Relaxed structures from a DFT study of one HF molecule in amorphous Si4O5N2

They can include metastable forms, forms that only their symmetry keeps from distorting, and reference structures, such as a clean host or a free molecule. Many lattices were held, and may come from another functional. Learned potentials proposed many of the starting structures, and made any amorphous part.

A cell of the film with one added HF (1 F, 1 H, 20 N, 50 O and 40 Si atoms), relaxed in r2SCAN+rVV10:
112
Lattice="11.4349 -0.0912 0.0639 -0.0918 11.4043 0.1485 0.0654 0.1486 11.1513" pbc="T T T"
O 7.435 5.524 0.292
Si 4.672 2.619 0.384
Si 1.988 7.789 0.428
Si 1.512 10.527 0.375
O 6.234 3.074 0.584
O 0.455 7.344 0.63
Si 7.679 2.347 0.737
N 3.507 3.813 0.918
O 9.165 7.468 0.877
N 2.965 6.525 1.05
N 7.21 0.726 1.099
O 10.995 2.265 1.095
N 2.486 9.325 1.079
O 7.687 9.537 1.24
N 9.758 11.206 1.172
O 1.018 0.151 1.308
N 4.321 1.186 1.285
O 10.211 5.156 1.251
N 5.609 7.323 1.336
Si 10.54 6.758 1.377
Si 5.702 0.287 1.804
Si 11.062 0.777 1.776
Si 8.219 10.945 1.847
Si 6.472 8.713 1.936
O 8.474 3.075 1.953
N 5.285 9.981 1.994
Si 4.183 6.844 2.233
Si 9.271 4.409 2.353
Si 3.625 9.642 2.389
Si 3.292 4.062 2.651
Si 3.4 1.222 2.771
O 8.125 5.452 2.865
O 1.717 4.376 3.025
O 10.826 7.063 2.971
O 1.847 1.578 3.054
O 3.734 8.16 3.115
N 4.329 5.381 3.164
O 7.298 8.105 3.239
O 3.255 10.991 3.257
O 5.786 0.781 3.391
O 10.843 0.915 3.373
O 3.887 2.718 3.371
F 0.766 9.678 3.395
O 10.378 4.049 3.484
O 8.006 11.043 3.524
Si 7.757 6.683 3.844
Si 0.439 4.23 4.035
Si 0.719 1.42 4.178
H 0.535 9.19 4.179
Si 7.06 0.493 4.372
Si 10.758 6.816 4.545
Si 5.213 5.23 4.639
O 6.459 6.27 4.74
O 7.76 1.937 4.765
O 0.584 2.863 4.904
O 5.893 3.784 4.947
N 9.098 6.656 4.93
N 0.338 5.592 5.072
O 1.104 0.322 5.259
O -0.009 8.159 5.324
Si 7.16 3.12 5.708
O 4.191 5.589 5.842
N 6.258 11.295 6.013
O 8.209 4.3 6.124
Si 8.7 5.82 6.352
Si 0.434 5.575 6.766
Si 0.41 8.375 6.916
O 1.374 9.652 6.927
Si 0.764 11.155 6.868
O 6.68 2.376 7.075
Si 5.811 1 7.184
O 10.23 5.753 7.182
O 8.265 9.99 7.296
Si 6.671 10.176 7.302
O 10.616 11.04 7.277
Si 4.439 5.607 7.441
O 4.301 1.534 7.536
N 1.101 6.944 7.538
N 8.203 6.913 7.522
O 0.964 4.314 7.575
O 6.078 8.682 7.554
O 1.587 0.616 7.811
O 5.938 5.983 7.832
N 10.448 8.483 7.917
O 4.044 4.138 7.962
O 3.618 6.826 8.09
Si 9.662 9.988 8.057
Si 6.747 7.337 8.255
Si 9.702 6.994 8.357
O 6.133 11.258 8.436
Si 3.828 2.679 8.612
Si 2.213 6.851 8.865
N 2.202 2.646 9.211
Si 1.273 4.059 9.181
Si 1.433 1.135 9.323
O 9.391 10.376 9.623
N 2.158 5.387 9.827
N 9.814 6.373 9.826
O 4.725 2.514 9.938
O 11.268 3.724 9.945
N 7.036 7.504 9.943
O 2.216 8.061 9.936
N 11.218 1.054 9.967
O 2.38 0.157 10.223
O 4.863 5.726 10.525
O 8.894 2.526 10.685
Si 10.539 2.49 10.687
Si 8.534 6.788 10.747
Si 10.42 10.968 10.721
O 0.247 10.028 10.797
Si 3.352 5.38 11.112
Si 6.147 6.555 11.094

A cell of the film with one added HF (1 F, 1 H, 20 N, 50 O and 40 Si atoms), relaxed in r2SCAN+rVV10:
112
Lattice="11.4349 -0.0912 0.0639 -0.0918 11.4043 0.1485 0.0654 0.1486 11.1513" pbc="T T T"
O 7.398 5.547 0.265
Si 4.626 2.639 0.371
Si 1.946 7.795 0.392
Si 1.434 10.539 0.36
O 6.185 3.102 0.576
O 0.413 7.358 0.588
Si 7.635 2.381 0.723
O 9.123 7.494 0.846
N 3.461 3.834 0.898
N 2.927 6.543 1.025
N 7.161 0.759 1.082
O 10.973 2.285 1.073
N 2.41 9.335 1.076
N 9.7 11.24 1.148
O 10.175 5.19 1.247
O 7.641 9.566 1.2
N 4.27 1.206 1.276
N 5.57 7.35 1.298
O 0.936 0.095 1.357
Si 10.499 6.793 1.358
Si 5.658 0.319 1.789
Si 11.003 0.802 1.763
Si 8.165 10.972 1.821
O 8.436 3.104 1.938
Si 6.437 8.736 1.902
N 5.243 10.007 1.96
Si 4.16 6.846 2.186
Si 9.228 4.442 2.343
Si 3.59 9.679 2.331
Si 3.24 4.086 2.63
Si 3.344 1.245 2.756
O 8.073 5.482 2.837
O 10.802 7.146 2.94
O 1.79 1.598 3.031
O 1.669 4.407 3
N 4.29 5.403 3.138
O 3.701 8.182 3.075
O 7.253 8.133 3.207
O 3.178 10.997 3.224
O 5.737 0.796 3.379
O 10.786 0.944 3.36
O 3.831 2.74 3.356
O 10.332 4.077 3.473
O 7.95 11.049 3.495
Si 7.721 6.713 3.822
Si 0.394 4.279 4.021
Si 0.663 1.459 4.165
Si 7.019 0.504 4.355
Si 10.738 6.906 4.525
Si 5.198 5.228 4.603
H 3.147 8.041 4.589
O 7.75 1.932 4.743
O 6.412 6.305 4.71
O 5.915 3.79 4.842
O 0.543 2.904 4.885
N 9.068 6.687 4.891
N 0.307 5.649 5.039
O 1.043 0.34 5.228
O 11.355 8.128 5.392
F 2.824 7.997 5.482
Si 7.149 3.136 5.662
O 4.18 5.51 5.822
N 6.207 11.314 5.989
O 8.184 4.325 6.089
Si 8.68 5.848 6.317
Si 0.408 5.626 6.736
Si 0.384 8.422 6.884
Si 0.704 11.198 6.856
O 6.628 2.408 7.024
O 1.32 9.714 6.983
Si 5.767 1.027 7.155
O 10.199 5.781 7.152
O 8.22 10.015 7.263
Si 6.628 10.2 7.282
O 10.554 11.094 7.262
Si 4.41 5.609 7.419
O 4.258 1.554 7.522
O 0.935 4.354 7.545
N 8.173 6.939 7.488
N 1.045 6.983 7.541
O 6.038 8.706 7.535
O 1.522 0.693 7.781
O 5.908 6.004 7.8
N 10.413 8.522 7.904
O 4.022 4.155 7.985
Si 9.617 10.016 8.029
O 3.583 6.824 8.06
Si 6.715 7.358 8.219
Si 9.676 7.029 8.326
O 6.099 11.292 8.412
Si 3.787 2.692 8.607
Si 2.179 6.879 8.831
N 2.161 2.678 9.21
Si 1.232 4.093 9.152
Si 1.377 1.172 9.305
O 9.327 10.414 9.595
N 2.114 5.419 9.808
N 9.776 6.392 9.792
O 4.683 2.502 9.932
O 11.227 3.75 9.919
N 6.999 7.524 9.911
O 2.203 8.087 9.912
N 11.167 1.081 9.955
O 2.304 0.188 10.228
O 4.825 5.741 10.506
Si 10.498 2.523 10.668
O 8.853 2.56 10.674
Si 8.499 6.81 10.713
Si 10.355 10.999 10.692
O 0.175 10.048 10.777
Si 3.309 5.395 11.081
Si 6.113 6.573 11.056
